Relaxed structures from a DFT study of interstitial H in amorphous In2O3

They can include metastable forms and reference structures, such as a clean host or a free molecule. Learned potentials proposed many of the starting structures, and made any amorphous part.

A periodic cell (1 H, 72 In and 108 O atoms, charge -1), relaxed in r2SCAN:
181
Lattice="13.4625 0 0 0 13.4625 0 0 0 13.4625" pbc="T T T"
In 5.335 3.214 0.101
In 0.672 2.884 0.245
O 11.647 6.842 0.248
O 7.27 6.91 0.194
In 7.184 0.032 0.395
O 12.419 9.5 0.354
O 3.113 11.345 0.418
O 9.544 4.588 0.641
O 1.051 7.063 0.715
In 4.918 10.352 0.666
In 12.371 0.092 0.821
O 5.479 1.156 0.796
O 12.584 4.17 0.841
In 5.304 6.757 0.805
In 8.308 10.622 0.789
O 10.893 1.637 1.029
O 0.272 11.927 1.092
In 10.779 8.38 1.323
O 8.261 1.593 1.355
O 2.493 3.418 1.462
O 6.577 4.105 1.537
O 3.019 0.348 1.581
In 8.117 5.767 1.675
O 3.43 6.27 1.653
O 5.867 11.994 1.678
O 8.463 12.399 1.748
In 12.883 6.026 1.798
In 2.595 8.226 1.857
O 0.101 1.752 1.962
In 2.127 11.903 2.228
In 12.893 10.197 2.382
In 11.755 2.924 2.479
O 4.592 9.198 2.514
O 1.516 9.889 2.496
In 9.688 0.382 2.597
O 9.59 7.146 2.593
In 4.837 0.162 2.703
In 7.828 2.931 2.833
O 6.25 6.506 2.769
O 12.657 7.979 2.831
O 7.841 9.785 2.828
O 10.71 10.009 2.775
In 2.038 1.779 2.852
O 11.629 13.064 2.867
In 2.79 4.83 2.986
O 0.888 5.668 3.272
O 11.83 4.853 3.47
In 6.337 8.432 3.502
O 9.839 2.278 3.599
In 7.262 11.714 3.608
O 1.387 13.354 3.626
O 8.325 4.866 3.651
O 3.669 11.762 3.716
O 6.446 0.14 3.959
O 2.552 7.961 4.077
In 9.493 8.725 4.119
O 6.332 2.955 4.205
O 3.688 1.304 4.261
O 9.032 12.626 4.33
O 1.904 3.352 4.351
In 10.113 5.61 4.365
In 0.496 7.627 4.4
O 12.898 11.155 4.369
In 13.035 0.14 4.466
O 12.528 2.279 4.488
O 4.175 4.993 4.532
In 6.305 5.05 4.494
In 3.803 9.761 4.533
In 10.796 11.597 4.498
In 0.087 4.328 4.797
O 7.762 7.898 4.981
O 6.008 10.59 5.117
O 4.995 8.003 5.248
In 2.874 13.005 5.19
O 10.665 7.313 5.335
In 6.654 1.433 5.553
In 10.705 2.066 5.636
In 3.386 6.616 5.692
O 10.068 10.051 5.73
O 1.177 6.23 5.833
O 11.437 13.342 5.779
In 3.325 2.996 5.871
O 10.288 4.23 6.033
O 13.245 8.706 6.142
O 2.502 10.278 6.128
In 0.409 10.749 6.222
O 1.008 12.796 6.213
O 8.618 1.901 6.339
O 6.848 4.679 6.546
In 6.617 8.623 6.534
O 13.121 4.131 6.748
H 8.581 10.506 6.667
O 5.057 2.222 6.783
In 11.188 8.651 6.865
O 3.989 12.825 6.944
O 1.943 1.941 7.11
O 3.803 4.807 7.144
In 5.823 11.538 7.063
O 6.828 13.412 7.099
In 8.588 3.842 7.313
O 7.871 10.454 7.358
In 11.524 5.055 7.641
In 0.725 7.257 7.645
O 3.007 7.53 7.55
O 11.5 1.911 7.688
O 5.144 9.655 7.771
O 12.54 11.04 7.91
In 8.778 0.32 7.952
In 11.63 13.1 7.954
In 1.969 13.413 8.018
In 0.14 2.573 8.072
In 5.517 3.905 8.088
O 12.093 7.03 8.111
In 3.016 9.645 8.121
O 6.95 7.567 8.247
In 5.115 0.655 8.33
O 9.629 5.252 8.511
O 10.03 8.719 8.651
O 0.044 0.349 8.803
O 1.167 5.585 8.884
In 3.172 5.873 8.908
O 1.168 8.885 8.883
O 8.872 2.344 8.989
O 2.078 11.476 8.998
In 9.016 10.47 9.23
O 5.432 12.155 9.217
O 12.264 3.968 9.346
O 5.967 2.173 9.361
In 8.212 6.437 9.438
O 3.345 0.684 9.504
O 6.979 4.692 9.462
In 5.742 8.597 9.646
In 0.113 10.429 9.72
O 8.299 12.602 9.71
In 10.797 2.593 9.809
O 4.103 4.231 9.895
In 11.225 7.572 10.005
O 1.011 2.625 10.063
O 4.299 7.035 10.243
O 4.009 9.793 10.279
In 3.614 12.003 10.39
O 11.277 0.699 10.49
O 7.381 9.794 10.459
In 3.025 2.53 10.55
In 7.535 2.697 10.579
In 0.353 4.806 10.598
O 10.341 11.152 10.636
In 13.424 0.431 10.889
O 6.796 7.134 10.926
In 6.713 11.786 10.902
O 12.315 9.037 10.971
In 5.609 5.361 11.084
O 9.539 6.938 11.159
O 12.337 6.177 11.251
O 13.179 11.758 11.3
In 3.053 8.354 11.479
In 9.704 13.042 11.45
O 10.163 3.607 11.565
O 1.706 6.74 11.557
O 2.211 12.959 11.735
O 8.409 1.294 11.999
O 1.373 9.489 11.954
O 5.027 12.313 12.024
O 6.674 3.78 12.069
O 1.472 4.101 12.245
In 7.945 8.291 12.216
In 11.434 10.582 12.287
O 3.861 2.164 12.371
In 10.669 5.447 12.466
In 13.422 7.869 12.477
O 7.997 12.088 12.545
O 0.007 1.147 12.774
In 1.265 11.36 12.764
O 4.523 5.251 12.92
In 3.763 0.191 13.088
O 10.936 12.446 13.142
In 2.439 5.651 13.225
O 9.582 9.302 13.241
In 9.44 2.626 13.313
O 6.691 9.668 13.333
O 3.966 8.353 13.453

A periodic cell (1 H, 72 In and 108 O atoms, charge -1), relaxed in HSE06:
181
Lattice="13.4625 0 0 0 13.4625 0 0 0 13.4625" pbc="T T T"
O 3.974 8.329 0.027
In 5.356 3.206 0.072
O 7.236 6.938 0.223
In 0.651 2.882 0.266
O 11.645 6.82 0.262
In 7.161 0.015 0.442
O 12.388 9.485 0.351
O 3.137 11.321 0.442
O 9.508 4.602 0.582
O 1.04 7.056 0.727
In 4.92 10.329 0.726
In 12.384 0.087 0.82
O 5.476 1.163 0.802
In 5.286 6.71 0.831
In 8.286 10.619 0.796
O 12.59 4.149 0.923
O 10.902 1.632 1.034
O 0.281 11.915 1.075
O 8.275 1.585 1.331
In 10.761 8.365 1.305
O 2.462 3.39 1.5
O 6.583 4.101 1.512
O 3.03 0.327 1.583
In 8.118 5.77 1.658
O 3.408 6.244 1.66
O 5.862 11.999 1.699
O 8.464 12.388 1.75
In 12.884 6.02 1.814
In 2.587 8.21 1.862
O 0.103 1.714 1.957
In 2.123 11.89 2.23
In 12.89 10.163 2.377
In 11.762 2.901 2.498
O 4.594 9.187 2.544
O 1.505 9.879 2.46
In 9.694 0.369 2.587
O 9.574 7.149 2.576
In 4.829 0.154 2.716
In 7.847 2.932 2.796
O 6.246 6.489 2.785
O 12.672 7.963 2.848
O 7.809 9.787 2.825
O 10.715 9.976 2.772
In 2.035 1.758 2.855
O 11.625 13.051 2.85
In 2.767 4.813 3
O 0.877 5.651 3.301
O 11.824 4.834 3.496
In 6.328 8.413 3.513
O 9.839 2.257 3.59
O 8.328 4.858 3.625
In 7.262 11.706 3.63
O 1.381 13.34 3.628
O 3.639 11.741 3.733
O 6.422 0.113 3.984
O 2.543 7.969 4.071
In 9.478 8.713 4.102
O 6.366 2.926 4.174
O 3.671 1.284 4.254
O 9.044 12.602 4.306
In 13.025 0.126 4.436
O 1.903 3.338 4.37
In 10.107 5.579 4.366
In 0.502 7.625 4.411
O 12.892 11.144 4.36
O 12.524 2.265 4.485
O 4.17 5.017 4.522
In 6.294 5.003 4.469
In 3.795 9.758 4.549
In 10.799 11.577 4.491
In 0.078 4.305 4.8
O 7.745 7.944 4.99
O 6.012 10.61 5.146
In 2.869 13.001 5.196
O 10.609 7.291 5.319
O 4.983 8.027 5.261
In 6.668 1.429 5.55
In 10.705 2.051 5.636
In 3.384 6.627 5.693
O 10.075 10.029 5.707
O 1.194 6.266 5.846
O 11.446 13.337 5.753
In 3.303 2.979 5.894
O 10.297 4.211 6.035
O 13.21 8.715 6.136
O 2.483 10.255 6.134
In 0.4 10.75 6.219
O 1.023 12.786 6.22
O 8.622 1.902 6.336
O 6.85 4.649 6.518
In 6.606 8.646 6.542
H 8.589 10.498 6.682
O 5.058 2.224 6.76
O 13.138 4.16 6.754
In 11.156 8.605 6.834
O 3.993 12.826 6.937
O 1.931 1.922 7.103
O 3.796 4.795 7.142
In 5.828 11.552 7.073
O 6.838 13.422 7.108
In 8.592 3.838 7.297
O 7.887 10.463 7.373
In 0.715 7.28 7.64
O 3.026 7.535 7.553
O 11.545 1.916 7.668
In 11.52 5.04 7.651
O 5.145 9.672 7.784
O 12.59 11.129 7.919
In 11.643 13.137 7.925
In 8.797 0.305 7.955
In 1.952 13.411 8.031
In 0.162 2.603 8.08
In 5.518 3.912 8.066
O 12.079 7.019 8.098
In 3.021 9.65 8.118
In 5.111 0.656 8.312
O 6.974 7.606 8.256
O 9.607 5.274 8.465
O 10.085 8.773 8.647
O 1.156 8.926 8.831
O 0.061 0.402 8.864
O 1.171 5.678 8.915
In 3.175 5.884 8.899
O 8.884 2.368 8.983
O 2.1 11.485 9.007
In 9.009 10.47 9.248
O 5.435 12.17 9.215
O 5.953 2.181 9.334
O 12.252 3.966 9.346
O 6.967 4.703 9.442
In 8.203 6.43 9.433
O 3.347 0.691 9.489
In 5.743 8.602 9.647
In 0.115 10.441 9.695
O 8.295 12.591 9.72
In 10.8 2.587 9.815
O 4.122 4.256 9.877
O 1.118 2.814 9.984
In 11.241 7.596 9.996
O 4.309 7.042 10.24
O 4.011 9.789 10.292
In 3.628 12.013 10.388
O 11.252 0.697 10.501
In 3.078 2.535 10.514
In 7.517 2.687 10.549
O 7.366 9.805 10.468
In 0.362 4.823 10.588
O 10.303 11.134 10.684
In 13.334 0.35 10.926
O 6.804 7.131 10.928
In 6.711 11.799 10.908
O 12.34 9.046 10.963
In 5.599 5.369 11.072
O 9.55 6.943 11.124
O 12.352 6.205 11.246
O 13.203 11.718 11.306
In 3.084 8.357 11.512
In 9.684 13.039 11.456
O 10.264 3.609 11.585
O 1.738 6.762 11.582
O 2.235 12.926 11.758
O 8.457 1.342 11.949
O 6.649 3.774 12.022
O 1.398 9.467 12.003
O 5.034 12.378 11.992
In 7.908 8.299 12.23
O 1.384 4.153 12.308
In 11.453 10.586 12.284
O 3.856 2.173 12.359
In 10.666 5.473 12.438
In 13.439 7.865 12.476
O 7.975 12.132 12.559
O 0.005 1.153 12.758
In 1.305 11.337 12.777
O 4.517 5.242 12.918
In 3.764 0.204 13.086
O 10.974 12.459 13.109
In 2.432 5.657 13.23
In 9.482 2.625 13.293
O 9.536 9.285 13.26
O 6.672 9.707 13.321

A periodic cell (72 In and 108 O atoms), relaxed in r2SCAN:
180
Lattice="13.4625 0 0 0 13.4625 0 0 0 13.4625" pbc="T T T"
In 5.299 3.212 0.117
O 7.251 6.869 0.144
O 11.682 6.77 0.182
In 0.704 2.817 0.342
O 12.425 9.449 0.275
O 3.108 11.268 0.404
In 7.089 13.421 0.376
O 9.534 4.549 0.58
In 12.335 0.023 0.743
O 1.061 7.104 0.68
In 4.921 10.301 0.685
O 5.438 1.146 0.835
In 5.305 6.727 0.82
In 8.351 10.576 0.801
O 12.574 4.066 0.932
O 10.871 1.579 0.995
O 0.273 11.881 1.091
O 8.215 1.559 1.27
In 10.796 8.305 1.261
O 2.539 3.267 1.523
O 6.534 4.116 1.524
O 2.992 0.269 1.604
In 8.129 5.734 1.625
O 3.428 6.233 1.679
O 5.834 11.959 1.674
O 8.409 12.362 1.721
In 12.901 5.965 1.753
In 2.606 8.188 1.897
O 0.083 1.612 2.049
In 2.134 11.833 2.234
In 12.889 10.135 2.316
In 9.637 0.347 2.52
In 11.703 2.878 2.472
O 9.596 7.095 2.524
O 4.587 9.145 2.524
O 1.506 9.834 2.5
In 4.819 0.093 2.73
O 10.708 9.959 2.672
O 11.554 12.955 2.738
In 7.742 2.868 2.77
O 6.272 6.494 2.76
O 12.649 7.919 2.783
O 7.857 9.762 2.832
In 2.057 1.686 2.917
In 2.778 4.752 2.966
O 0.899 5.617 3.226
O 11.844 4.801 3.495
In 6.36 8.412 3.515
O 9.759 2.218 3.555
O 8.327 4.794 3.596
In 7.276 11.683 3.635
O 3.685 11.732 3.717
O 1.41 13.249 3.721
O 6.512 0.162 3.883
O 2.534 7.932 4.146
In 9.525 8.64 4.064
In 12.954 0.158 4.179
O 6.269 2.964 4.172
O 3.703 1.216 4.33
O 12.914 11.143 4.284
O 9.061 12.606 4.294
O 1.887 3.289 4.373
In 6.323 5.063 4.45
In 10.1 5.485 4.359
In 0.462 7.545 4.37
In 10.789 11.508 4.404
O 12.413 2.219 4.459
O 4.17 4.933 4.515
In 3.862 9.744 4.565
In 0.072 4.278 4.804
O 7.798 7.844 4.962
O 6.002 10.599 5.104
O 10.689 7.182 5.27
O 5.04 8 5.26
In 2.838 12.874 5.262
In 6.622 1.429 5.499
In 10.588 1.946 5.577
O 10.229 9.925 5.611
O 11.474 13.285 5.634
In 3.425 6.594 5.665
In 3.453 2.992 5.779
O 1.036 6.1 5.809
O 10.314 4.107 6.065
O 13.243 8.669 6.109
O 2.491 10.426 6.068
In 0.377 10.708 6.135
O 8.532 1.966 6.308
O 0.867 12.831 6.38
O 6.853 4.753 6.502
In 6.751 8.711 6.528
O 13.008 3.776 6.715
O 5.159 2.289 6.817
In 11.15 8.499 6.8
O 4.002 12.824 6.977
O 3.791 4.858 7.122
In 5.926 11.508 7.135
O 6.834 13.46 7.09
O 2.204 1.979 7.166
In 8.572 3.933 7.306
O 7.723 10.429 7.444
O 2.911 7.539 7.464
In 0.707 7.235 7.588
In 12.277 13.143 7.589
In 11.584 4.937 7.67
O 5.043 9.642 7.733
O 10.78 1.166 7.803
O 12.622 11.098 7.919
In 8.697 0.582 7.991
In 5.526 4.023 8.061
O 12.111 6.936 8.064
In 2.978 9.691 8.076
In 2.048 13.445 8.064
In 0.687 2.952 8.221
O 6.902 7.541 8.206
In 5.144 0.675 8.304
O 9.682 5.312 8.469
O 10.001 8.609 8.585
O 1.137 5.448 8.768
O 1.156 8.879 8.815
O 0.182 0.701 8.869
In 3.14 5.943 8.89
O 8.799 2.485 9.005
O 2.074 11.496 9.029
In 8.963 10.397 9.093
O 5.486 12.187 9.227
O 12.335 3.744 9.312
O 7.025 4.699 9.422
In 8.226 6.486 9.383
O 3.409 0.618 9.547
O 5.725 2.219 9.537
In 5.738 8.66 9.582
O 8.429 12.705 9.565
In 10.793 2.47 9.835
In 0.162 10.386 9.754
O 4.199 4.402 9.855
In 11.213 7.52 9.945
O 1.444 2.946 10.14
O 4.279 7.126 10.192
O 4.031 9.854 10.316
In 3.656 12 10.425
In 3.464 2.525 10.455
O 7.368 9.815 10.465
In 7.469 2.743 10.593
O 10.238 11.064 10.578
O 11.333 0.698 10.685
In 0.452 4.851 10.67
In 6.772 11.831 10.848
In 13.444 0.356 10.937
O 6.794 7.174 10.871
O 12.299 8.994 10.907
In 5.635 5.446 11.092
O 9.529 6.927 11.132
O 12.318 6.129 11.161
O 13.156 11.726 11.294
In 9.714 13 11.413
O 10.164 3.585 11.519
O 1.704 6.734 11.461
In 3.072 8.383 11.466
O 1.347 9.486 11.838
O 2.202 12.918 11.753
O 8.41 1.3 11.894
O 5.094 12.429 12.022
O 6.625 3.824 12.076
In 7.919 8.302 12.192
In 11.369 10.502 12.215
O 3.823 2.198 12.424
In 10.632 5.427 12.394
In 13.409 7.85 12.431
O 1.261 4.258 12.492
O 8.007 12.097 12.5
O 0.062 1.113 12.807
In 1.261 11.309 12.768
O 4.498 5.276 12.897
In 3.737 0.203 13.104
O 10.904 12.348 13.113
In 2.452 5.734 13.21
O 9.585 9.26 13.205
In 9.439 2.579 13.257
O 3.95 8.309 13.45
O 6.709 9.653 13.364
